Relaxed point defects in MoIr (Pmma)

Each is one defect in a periodic cell, named by the atoms that it adds and removes. Nearby atoms may have rearranged, and its site needn't be the most stable one. Unless it was free, the lattice is the bulk crystal's, which may come from another functional.

Zr in place of one Mo atom (Ir24Mo23Zr), relaxed in r2SCAN:
48
Lattice="0 8.2791 -4.8191 0 8.2791 4.8191 8.8599 0 4.8191" pbc="T T T"
Zr 1.107 8.279 -3.931
Ir 1.107 4.142 -1.562
Ir 1.107 12.416 -1.562
Ir 1.107 6.876 -1.524
Ir 1.107 9.682 -1.524
Mo 3.318 5.507 -0.821
Mo 3.312 8.279 -0.835
Mo 3.318 11.051 -0.821
Mo 1.107 2.852 0.824
Mo 1.107 5.507 0.838
Mo 5.54 5.513 0.819
Mo 1.107 8.279 0.832
Mo 5.545 8.279 0.817
Mo 5.54 11.045 0.819
Mo 1.107 11.051 0.838
Mo 1.107 13.706 0.824
Ir 3.358 1.406 1.562
Ir 3.333 4.148 1.565
Ir 3.326 6.899 1.551
Ir 7.717 6.873 1.562
Ir 3.326 9.659 1.551
Ir 7.717 9.685 1.562
Ir 3.333 12.411 1.565
Ir 3.358 15.152 1.562
Ir 1.107 6.892 3.242
Ir 1.107 9.666 3.242
Ir 5.537 1.383 3.254
Ir 5.537 4.14 3.261
Ir 5.538 6.896 3.254
Ir 5.538 9.662 3.254
Ir 5.537 12.419 3.261
Ir 5.537 15.175 3.254
Mo 7.76 2.747 3.996
Mo 3.315 5.532 3.996
Mo 7.757 5.507 3.998
Mo 3.407 8.279 3.96
Mo 7.762 8.279 3.984
Mo 3.315 11.026 3.996
Mo 7.757 11.051 3.998
Mo 7.76 13.811 3.996
Mo 5.534 5.513 5.638
Mo 5.53 8.279 5.636
Mo 5.534 11.045 5.638
Ir 7.742 4.148 6.384
Ir 7.749 6.899 6.37
Ir 7.749 9.659 6.37
Ir 7.742 12.411 6.384
Mo 7.668 8.279 8.779
